Relaxed crystal structures

KEuGeS4 (P21), relaxed in r2SCAN+rVV10:
{"group": "P2_1", "cell": {"a": 6.617, "b": 6.665, "c": 8.522, "beta": 107.71}, "sites": [["K", "2a", 0.2358, 0, 0.4363], ["Eu", "2a", 0.2657, 0.9743, 0.9426], ["Ge", "2a", 0.2807, 0.5188, 0.1831], ["S", "2a", 0.0742, 0.5726, 0.9283], ["S", "2a", 0.0844, 0.5243, 0.3478], ["S", "2a", 0.4739, 0.2568, 0.7704], ["S", "2a", 0.4786, 0.246, 0.212]]}

KInSnS4 (P2/m), relaxed in r2SCAN+rVV10:
{"group": "P2/m", "cell": {"a": 6.417, "b": 3.775, "c": 7.804, "beta": 105.16}, "sites": [["In", "1a", 0, 0, 0], ["Sn", "1e", 0.5, 0.5, 0], ["K", "1f", 0, 0.5, 0.5], ["S", "2m", 0.7209, 0, 0.1957], ["S", "2n", 0.2369, 0.5, 0.1897]]}

KInSnS4 (P21/m), relaxed in r2SCAN+rVV10:
{"group": "P2_1/m", "cell": {"a": 6.471, "b": 7.458, "c": 7.931, "beta": 105.61}, "sites": [["In", "2e", -0.0001, 0.25, -0.0064], ["Sn", "2b", 0.5, 0, 0], ["K", "2e", 0.1728, 0.25, 0.4982], ["S", "2e", 0.4022, 0.25, 0.1894], ["S", "2e", 0.4018, 0.75, 0.1912], ["S", "4f", 0.8886, 0.002, 0.1904]]}

KCrSnS4 (P21/m), relaxed in r2SCAN+rVV10:
{"group": "P2_1/m", "cell": {"a": 6.23, "b": 7.224, "c": 7.817, "beta": 105.68}, "sites": [["Cr", "2e", 0.0005, 0.25, -0.001], ["Sn", "2b", 0.5, 0, 0], ["K", "2e", 0.1697, 0.25, 0.5065], ["S", "2e", 0.3842, 0.25, 0.1866], ["S", "2e", 0.3809, 0.75, 0.1879], ["S", "4f", 0.9073, -0.0001, 0.1781]]}

KYTiS4 (Pmma), relaxed in r2SCAN+rVV10:
{"group": "Pmma", "cell": {"a": 15.167, "b": 3.725, "c": 6.544}, "sites": [["Y", "2a", 0, 0, 0], ["Ti", "2d", 0, 0.5, 0.5], ["K", "2e", 0.25, 0, 0.6569], ["S", "4i", 0.09, 0, 0.3557], ["S", "4j", 0.0953, 0.5, 0.8024]]}

KBiTiS4 (Pmma), relaxed in r2SCAN+rVV10:
{"group": "Pmma", "cell": {"a": 15.247, "b": 3.733, "c": 6.711}, "sites": [["Bi", "2a", 0, 0, 0], ["Ti", "2d", 0, 0.5, 0.5], ["K", "2e", 0.25, 0, 0.6458], ["S", "4i", 0.0888, 0, 0.3563], ["S", "4j", 0.0963, 0.5, 0.7917]]}

KBiHfS4 (Pmma), relaxed in r2SCAN+rVV10:
{"group": "Pmma", "cell": {"a": 15.21, "b": 3.831, "c": 6.826}, "sites": [["Bi", "2a", 0, 0, 0], ["Hf", "2d", 0, 0.5, 0.5], ["K", "2e", 0.25, 0, 0.6555], ["S", "4i", 0.0929, 0, 0.3511], ["S", "4j", 0.0985, 0.5, 0.8026]]}

KBiHfS4 (Pmma), relaxed in r2SCAN:
{"group": "Pmma", "cell": {"a": 15.389, "b": 3.849, "c": 6.855}, "sites": [["Bi", "2a", 0, 0, 0], ["Hf", "2d", 0, 0.5, 0.5], ["K", "2e", 0.25, 0, 0.6554], ["S", "4i", 0.0916, 0, 0.3517], ["S", "4j", 0.0972, 0.5, 0.8021]]}

KBiHfS4 (P21/m), relaxed in r2SCAN+rVV10:
{"group": "P2_1/m", "cell": {"a": 6.826, "b": 7.58, "c": 7.901, "beta": 106.65}, "sites": [["Bi", "2e", 0.0015, 0.25, -0.019], ["Hf", "2b", 0.5, 0, 0], ["K", "2e", 0.1865, 0.25, 0.493], ["S", "2e", 0.4094, 0.25, 0.1851], ["S", "2e", 0.4155, 0.75, 0.1896], ["S", "4f", 0.8673, 0.0061, 0.2014]]}
